Relaxed crystal structures

Ba2UO4Se2 (C2/m), relaxed in r2SCAN:
{"group": "C2/m", "cell": {"a": 6.469, "b": 5.862, "c": 10.661, "beta": 110.01}, "sites": [["U", "2a", 0, 0, 0], ["O", "4e", 0.25, 0.25, 0], ["O", "4i", 0.1276, 0, 0.1974], ["Ba", "4i", 0.5767, 0, 0.2377], ["Se", "4h", 0, 0.1976, 0.5]]}

Ba2UN2S2 (I4/mmm), relaxed in r2SCAN:
{"group": "I4/mmm", "cell": {"a": 4.355, "c": 16.424}, "sites": [["U", "2a", 0, 0, 0], ["N", "4c", 0, 0.5, 0], ["S", "4e", 0, 0, 0.1655], ["Ba", "4e", 0, 0, 0.3636]]}

BaUO2Br6 (P1), relaxed in r2SCAN:
{"group": "P1", "cell": {"a": 6.866, "b": 6.203, "c": 8.126, "alpha": 86.79, "beta": 83.42, "gamma": 102.15}, "sites": [["U", "1a", 0, 0, 0], ["Ba", "1a", 0.5563, 0.4328, -0.1479], ["O", "1a", 0.175, 0.2577, 0.0089], ["O", "1a", 0.8356, 0.7393, 0.9775], ["Br", "1a", 0.6796, 0.1531, 0.1577], ["Br", "1a", 0.3333, 0.8723, 0.8253], ["Br", "1a", 0.0824, 0.8514, 0.3125], ["Br", "1a", 0.8972, 0.167, 0.6986], ["Br", "1a", 0.6893, 0.6195, 0.4287], ["Br", "1a", 0.3478, 0.4098, 0.5104]]}

BaUO2Br5F (P1), relaxed in r2SCAN:
{"group": "P1", "cell": {"a": 6.423, "b": 6.199, "c": 8.359, "alpha": 86.01, "beta": 79.97, "gamma": 99.46}, "sites": [["U", "1a", 0, 0, 0], ["Ba", "1a", 0.5926, 0.4109, 0.8471], ["O", "1a", 0.1803, 0.2502, 0.0128], ["O", "1a", 0.8374, 0.7444, 0.9718], ["Br", "1a", 0.6494, 0.1412, 0.1807], ["Br", "1a", 0.3695, 0.8734, 0.8189], ["Br", "1a", 0.0796, 0.8294, 0.3071], ["F", "1a", 0.8933, 0.1723, 0.8023], ["Br", "1a", 0.6832, 0.6041, 0.4362], ["Br", "1a", 0.3212, 0.3913, 0.5457]]}

BaUO2Br6 (P1), relaxed in PBEsol:
{"group": "P1", "cell": {"a": 6.765, "b": 6.15, "c": 8.08, "alpha": 86.48, "beta": 81.52, "gamma": 101.8}, "sites": [["U", "1a", 0, 0, 0], ["Ba", "1a", 0.5605, 0.435, 0.8542], ["O", "1a", 0.1736, 0.2641, 0.0063], ["O", "1a", 0.8367, 0.7346, 0.978], ["Br", "1a", 0.6706, 0.1484, 0.1595], ["Br", "1a", 0.3468, 0.8822, 0.8273], ["Br", "1a", 0.0773, 0.8512, 0.3103], ["Br", "1a", 0.9016, 0.1619, 0.6963], ["Br", "1a", 0.6792, 0.6165, 0.4365], ["Br", "1a", 0.3289, 0.4117, 0.5337]]}

BaUO2Br6 (P-1), relaxed in r2SCAN:
{"group": "P-1", "cell": {"a": 6.849, "b": 12.782, "c": 7.788, "alpha": 86.89, "beta": 86.4, "gamma": 102.23}, "sites": [["U", "1a", 0, 0, 0], ["U", "1c", 0, 0.5, 0], ["Ba", "2i", 0.5433, 0.2146, 0.8668], ["O", "2i", 0.1727, 0.1243, 0.0243], ["O", "2i", 0.8198, 0.3789, 0.9695], ["Br", "2i", 0.6764, 0.0593, 0.1816], ["Br", "2i", 0.8843, 0.0922, 0.6984], ["Br", "2i", 0.3051, 0.413, 0.847], ["Br", "2i", 0.0729, 0.4168, 0.327], ["Br", "2i", 0.6864, 0.3077, 0.4225], ["Br", "2i", 0.3474, 0.2019, 0.4955]]}

BaUO2Br6 (P21), relaxed in r2SCAN:
{"group": "P2_1", "cell": {"a": 6.259, "b": 17.188, "c": 6.506, "beta": 103.42}, "sites": [["U", "2a", 0.4552, 0, 0.4237], ["Ba", "2a", 0.8666, 0.911, 0.9432], ["O", "2a", 0.6961, 0.0164, 0.629], ["O", "2a", 0.2075, 0.9786, 0.2292], ["Br", "2a", 0.6419, 0.0659, 0.1201], ["Br", "2a", 0.3093, 0.906, 0.7287], ["Br", "2a", 0.3027, 0.146, 0.5277], ["Br", "2a", 0.6737, 0.8616, 0.3586], ["Br", "2a", 0.084, 0.2088, 0.151], ["Br", "2a", 0.8542, 0.2596, 0.8242]]}
